Relaxed surfaces of SrBa2BeO4 (P-3c1)

Miller indices refer to the conventional cell with roughly a = 7.5 Å, c = 16.1 Å. A slab's termination, or an adsorbate's site, needn't be the most stable one. Unless it was free, the lattice is the bulk crystal's, which may come from another functional.

A (0001) slab (24 Ba, 12 Be, 48 O and 12 Sr atoms), relaxed in r2SCAN+rVV10:
96
Lattice="7.5225 0 0 0 13.0293 0 0 0 31.8157" pbc="T T F"
O 7.518 13.01 8.288
Ba 0.736 2.093 9.129
Ba 1.428 11.318 9.171
Ba 5.312 12.672 9.181
O 2.976 3.656 9.424
Ba 5.3 4.811 9.369
Ba 1.481 5.99 9.375
O 6.73 7.224 9.438
Be 0.007 8.591 9.443
O 1.583 8.58 9.439
Ba 4.5 8.74 9.389
Be 3.766 2.28 9.472
O 5.332 2.323 9.539
O 3.019 0.926 9.564
O 6.723 9.916 9.574
O 7.481 4.406 10.704
O 3.816 10.789 10.684
O 2.164 6.467 11.849
O 4.486 7.85 11.842
Sr 3.048 13.026 11.85
Be 0.038 0.019 11.857
O 0.793 1.389 11.896
Sr 6.054 2.585 11.917
Sr 2.231 3.802 11.889
O 4.534 5.162 11.867
Be 3.722 6.492 11.874
Sr 2.201 9.167 11.875
Sr 6.041 10.488 11.913
O 0.836 11.697 11.874
O 5.993 13.025 11.889
Sr 6.755 6.527 11.953
O 3.774 2.161 13.07
O 7.511 8.693 13.06
Be 0.005 4.335 14.441
O 1.569 4.32 14.436
O 6.754 5.698 14.435
O 2.962 9.514 14.437
Ba 5.291 0.498 14.532
Ba 1.551 1.663 14.525
O 6.734 2.99 14.486
Ba 4.443 4.324 14.52
Ba 1.538 7.004 14.507
Ba 5.294 8.217 14.522
O 5.323 10.85 14.488
Ba 0.694 10.864 14.523
Be 3.758 10.864 14.459
O 2.991 12.223 14.503
O 3.758 6.523 15.886
O 0.003 13.021 15.93
Ba 6.84 2.191 17.296
O 4.55 3.525 17.33
Ba 2.21 4.852 17.291
Ba 5.993 6.017 17.284
O 0.771 7.321 17.313
Ba 3.068 8.68 17.293
O 5.961 8.694 17.328
Ba 5.989 11.327 17.294
Ba 2.224 12.54 17.309
O 4.53 0.817 17.381
O 2.192 2.195 17.38
Be 3.756 2.18 17.375
Be 0.003 8.68 17.356
O 0.799 10.03 17.379
O 7.51 4.354 18.745
O 3.773 10.85 18.755
Be 0.039 0.023 19.942
O 6.75 1.353 19.949
Sr 1.53 2.712 19.927
Sr 5.229 3.93 19.899
O 2.968 5.125 19.919
O 5.29 6.519 19.927
O 2.926 7.847 19.941
Sr 5.243 9.056 19.903
Sr 1.56 10.377 19.94
Sr 4.529 13.017 19.862
O 1.597 0.047 19.967
Sr 0.713 6.518 19.966
Be 3.723 6.496 19.958
O 6.798 11.694 19.973
O 3.802 2.108 21.112
O 7.468 8.755 21.132
O 4.56 9.628 22.242
O 5.951 4.191 22.277
Be 7.518 4.234 22.343
O 0.743 5.589 22.252
Ba 2.28 0.525 22.441
Ba 5.984 1.703 22.446
O 0.785 2.859 22.392
Ba 6.784 10.804 22.426
O 2.178 10.964 22.376
Be 3.754 10.953 22.373
O 4.553 12.32 22.378
Ba 5.971 6.872 22.635
Ba 2.333 8.226 22.645
Ba 3.025 4.421 22.687
O 3.766 6.534 23.527

A (11-20) slab (36 Ba, 18 Be, 72 O and 18 Sr atoms), relaxed in r2SCAN+rVV10:
144
Lattice="13.0293 0 0 0 16.0157 0 0 0 26.4531" pbc="T T F"
Ba 12.796 0.822 8.04
Ba 0.233 7.186 8.04
O 6.515 12.012 8.048
O 2.28 1.119 8.051
Ba 4.699 1.911 8.057
Ba 8.33 6.096 8.057
O 10.749 6.889 8.051
Sr 4.089 11.463 8.215
Sr 8.94 12.56 8.215
Ba 8.745 1.352 8.696
Ba 4.284 6.656 8.696
O 3.482 9.223 8.799
O 0.759 9.562 8.835
O 12.271 14.461 8.835
O 9.547 14.8 8.799
Sr 0 12.012 8.932
O 7.853 3.757 8.971
O 5.177 4.251 8.971
O 6.353 0.394 9.326
O 6.676 7.614 9.326
O 11.089 2.429 9.377
O 1.941 5.579 9.377
O 10.656 11.215 9.357
O 2.373 12.808 9.357
Be 2.221 1.421 9.547
Be 10.808 6.587 9.547
Be 2.136 9.44 9.54
Be 10.893 14.583 9.54
Be 6.515 12.012 9.568
Be 6.515 4.004 9.7
Ba 8.671 9.416 9.983
Ba 4.359 14.608 9.983
Sr 0 4.004 10.232
O 0.842 1.398 10.289
O 3.548 1.684 10.331
O 9.481 6.324 10.331
O 12.187 6.609 10.289
O 5.163 11.892 10.35
O 7.867 12.131 10.35
Ba 4.869 9.261 11.04
Ba 12.451 9.425 11.034
Ba 0.579 14.599 11.034
Ba 8.16 14.763 11.04
Sr 9.156 3.892 11.113
Sr 3.873 4.116 11.113
O 2.174 9.459 11.118
O 10.855 14.564 11.118
O 6.515 4.004 11.266
O 0 12.012 11.649
Ba 11.367 1.321 11.688
Ba 5.979 1.396 11.709
Ba 7.05 6.612 11.709
Ba 1.662 6.687 11.688
Sr 2.687 11.963 11.678
Sr 10.342 12.06 11.678
O 8.707 1.411 11.768
O 4.323 6.597 11.768
O 7.318 9.436 12.335
O 9.997 9.46 12.277
O 3.033 14.563 12.277
O 5.712 14.588 12.335
O 1.348 4.036 12.436
O 11.682 3.972 12.436
Sr 6.515 12.012 12.522
Ba 2.191 1.398 12.578
Ba 10.838 6.61 12.578
Be 8.674 9.453 13.108
Be 4.356 14.57 13.108
O 0 0 13.227
Be 0 4.004 13.233
O 0 8.008 13.227
O 4.335 10.851 13.196
Be 0 12.012 13.22
O 8.694 13.172 13.196
Be 8.674 1.446 13.345
O 4.335 2.843 13.257
O 8.694 5.164 13.257
Be 4.356 6.562 13.345
Sr 6.515 4.004 13.931
Ba 2.191 9.406 13.875
Ba 10.838 14.618 13.875
O 1.348 12.044 14.017
O 11.682 11.98 14.017
O 7.318 1.428 14.118
O 5.712 6.58 14.118
O 9.997 1.453 14.176
O 3.033 6.555 14.176
Ba 5.979 9.404 14.745
O 8.707 9.419 14.685
O 4.323 14.605 14.685
Ba 7.05 14.62 14.745
O 0 4.004 14.805
Sr 2.687 3.955 14.775
Sr 10.342 4.052 14.775
Ba 11.367 9.329 14.765
Ba 1.662 14.695 14.765
O 6.515 12.012 15.187
O 2.174 1.451 15.335
O 10.855 6.556 15.335
Sr 9.156 11.9 15.34
Sr 3.873 12.124 15.34
Ba 4.869 1.253 15.413
Ba 12.451 1.417 15.42
Ba 0.579 6.591 15.42
Ba 8.16 6.755 15.413
O 5.163 3.885 16.104
O 7.867 4.123 16.104
O 3.548 9.692 16.122
O 9.481 14.332 16.122
O 0.842 9.406 16.164
Sr 0 12.012 16.221
O 12.187 14.617 16.164
Ba 8.671 1.408 16.47
Ba 4.359 6.6 16.47
Be 6.515 12.012 16.753
Be 2.136 1.433 16.913
Be 6.515 4.004 16.885
Be 10.893 6.575 16.913
Be 2.221 9.428 16.906
Be 10.808 14.595 16.906
O 10.656 3.207 17.096
O 2.373 4.8 17.096
O 6.353 8.401 17.127
O 11.089 10.437 17.076
O 1.941 13.587 17.076
O 6.676 15.622 17.127
Sr 0 4.004 17.521
O 7.853 11.764 17.483
O 5.177 12.259 17.483
O 0.759 1.555 17.618
O 12.271 6.453 17.618
O 3.482 1.216 17.654
O 9.547 6.792 17.654
Ba 8.745 9.36 17.757
Ba 4.284 14.664 17.757
Sr 4.089 3.455 18.238
Sr 8.94 4.552 18.238
O 6.515 4.004 18.406
Ba 12.796 8.83 18.413
O 2.28 9.126 18.402
Ba 4.699 9.919 18.396
Ba 8.33 14.104 18.396
O 10.749 14.897 18.402
Ba 0.233 15.194 18.413

A (0001) slab (48 Ba, 24 Be, 96 O and 24 Sr atoms), relaxed in r2SCAN+rVV10 with the first 98 atoms held:
192
Lattice="7.5225 0 0 0 13.0293 0 0 0 47.8314" pbc="T T F"
O 0 0 15.908
O 3.761 6.515 15.908
Ba 6.836 2.178 17.295
Ba 2.219 4.831 17.295
Ba 5.99 6.02 17.295
Ba 3.075 8.692 17.295
Ba 5.98 11.346 17.295
Ba 2.229 12.535 17.295
O 4.53 0.808 17.373
O 2.196 2.187 17.373
Be 3.761 2.172 17.39
O 4.558 3.519 17.373
O 0.769 7.323 17.373
Be 0 8.686 17.39
O 5.957 8.702 17.373
O 0.796 10.034 17.373
O 0 4.343 18.778
O 3.761 10.858 18.778
Be 0 0 19.912
O 1.56 0 19.912
Sr 4.5 0 19.912
O 6.742 1.351 19.912
Sr 1.511 2.617 19.912
Sr 5.272 3.897 19.912
O 2.981 5.163 19.912
Sr 0.739 6.515 19.912
Be 3.761 6.515 19.912
O 5.322 6.515 19.912
O 2.981 7.866 19.912
Sr 5.272 9.132 19.912
Sr 1.511 10.412 19.912
O 6.742 11.678 19.912
O 3.761 2.172 21.046
O 0 8.686 21.046
Be 0 4.343 22.434
Be 3.761 10.858 22.434
Ba 2.229 0.494 22.529
Ba 5.98 1.683 22.529
O 0.796 2.995 22.451
Ba 3.075 4.337 22.529
O 5.957 4.327 22.451
O 0.769 5.707 22.451
Ba 5.99 7.009 22.529
Ba 2.219 8.198 22.529
O 4.558 9.51 22.451
O 2.196 10.842 22.451
Ba 6.836 10.852 22.529
O 4.53 12.221 22.451
O 0 0 23.916
O 3.761 6.515 23.916
Ba 0.686 2.178 25.303
Ba 5.304 4.831 25.303
Ba 1.532 6.02 25.303
Ba 4.448 8.692 25.303
Ba 1.543 11.346 25.303
Ba 5.293 12.535 25.303
O 2.992 0.808 25.38
Be 3.761 2.172 25.398
O 5.327 2.187 25.38
O 2.965 3.519 25.38
O 6.754 7.323 25.38
Be 0 8.686 25.398
O 1.565 8.702 25.38
O 6.726 10.034 25.38
O 0 4.343 26.785
O 3.761 10.858 26.785
Be 0 0 27.92
Sr 3.022 0 27.92
O 5.962 0 27.92
O 0.78 1.351 27.92
Sr 6.011 2.617 27.92
Sr 2.25 3.897 27.92
O 4.541 5.163 27.92
O 2.201 6.515 27.92
Be 3.761 6.515 27.92
Sr 6.783 6.515 27.92
O 4.541 7.866 27.92
Sr 2.25 9.132 27.92
Sr 6.011 10.412 27.92
O 0.78 11.678 27.92
O 3.761 2.172 29.054
O 0 8.686 29.054
Be 0 4.343 30.442
Be 3.761 10.858 30.442
Ba 5.293 0.494 30.536
Ba 1.543 1.683 30.536
O 6.726 2.995 30.459
O 1.565 4.327 30.459
Ba 4.448 4.337 30.536
O 6.754 5.707 30.459
Ba 1.532 7.009 30.536
Ba 5.304 8.198 30.536
O 2.965 9.51 30.459
O 5.327 10.842 30.459
Ba 0.686 10.852 30.536
O 2.992 12.221 30.459
O 0 0 31.924
O 3.761 6.515 31.924
O 7.519 13.012 8.288
Ba 0.737 2.094 9.133
Ba 1.427 11.317 9.169
Ba 5.312 12.674 9.178
O 2.978 3.658 9.428
Ba 5.303 4.813 9.373
Ba 1.483 5.99 9.378
O 6.731 7.223 9.441
Be 0.007 8.59 9.443
O 1.582 8.579 9.442
Ba 4.498 8.74 9.39
Be 3.766 2.283 9.473
O 5.333 2.326 9.537
O 3.02 0.928 9.562
O 6.722 9.915 9.57
O 7.484 4.408 10.703
O 3.815 10.788 10.681
O 4.488 7.851 11.847
Sr 3.046 13.024 11.847
Be 0.037 0.018 11.853
O 0.792 1.389 11.894
Sr 6.055 2.584 11.916
Sr 2.232 3.805 11.892
O 4.536 5.164 11.878
O 2.166 6.469 11.861
Be 3.724 6.493 11.882
Sr 2.201 9.169 11.877
Sr 6.041 10.487 11.909
O 0.833 11.696 11.869
O 5.993 13.026 11.882
Sr 6.758 6.529 11.956
O 3.775 2.164 13.068
O 7.51 8.69 13.065
Be 0.006 4.34 14.445
O 1.57 4.325 14.442
O 6.756 5.705 14.445
O 2.962 9.508 14.431
Be 3.757 10.859 14.443
Ba 5.288 0.494 14.523
Ba 1.549 1.664 14.523
O 6.733 2.996 14.479
Ba 4.447 4.323 14.523
Ba 1.541 7.006 14.517
Ba 5.295 8.217 14.525
O 5.322 10.843 14.47
Ba 0.69 10.864 14.522
O 2.99 12.218 14.479
Ba 6.837 2.191 33.309
Ba 2.212 4.851 33.309
Ba 5.996 6.021 33.308
Ba 3.071 8.68 33.309
Ba 5.989 11.327 33.307
Ba 2.22 12.538 33.315
O 4.528 0.81 33.386
O 2.191 2.189 33.39
Be 3.755 2.174 33.387
O 4.551 3.518 33.352
O 0.771 7.326 33.353
Be 0.004 8.685 33.389
O 5.962 8.701 33.362
O 0.799 10.036 33.401
O 7.508 4.351 34.763
O 3.773 10.854 34.766
Be 0.038 0.021 35.95
Sr 1.529 2.71 35.939
Sr 5.229 3.93 35.916
O 2.969 5.126 35.937
O 5.291 6.518 35.95
Sr 5.242 9.057 35.923
Sr 4.526 13.015 35.875
O 1.595 0.046 35.97
O 6.748 1.351 35.953
Sr 0.715 6.52 35.984
Be 3.724 6.497 35.978
O 2.928 7.848 35.962
Sr 1.56 10.375 35.954
O 6.795 11.693 35.984
O 3.8 2.106 37.128
O 7.469 8.756 37.15
O 5.95 4.189 38.294
O 0.741 5.586 38.269
O 4.562 9.629 38.262
O 0.783 2.856 38.403
Be 7.517 4.232 38.358
Ba 6.785 10.804 38.442
O 2.179 10.965 38.389
Be 3.755 10.954 38.389
O 4.553 12.321 38.391
Ba 2.279 0.525 38.453
Ba 5.981 1.702 38.459
Ba 3.025 4.421 38.698
Ba 5.972 6.87 38.653
Ba 2.334 8.227 38.663
O 3.765 6.532 39.544
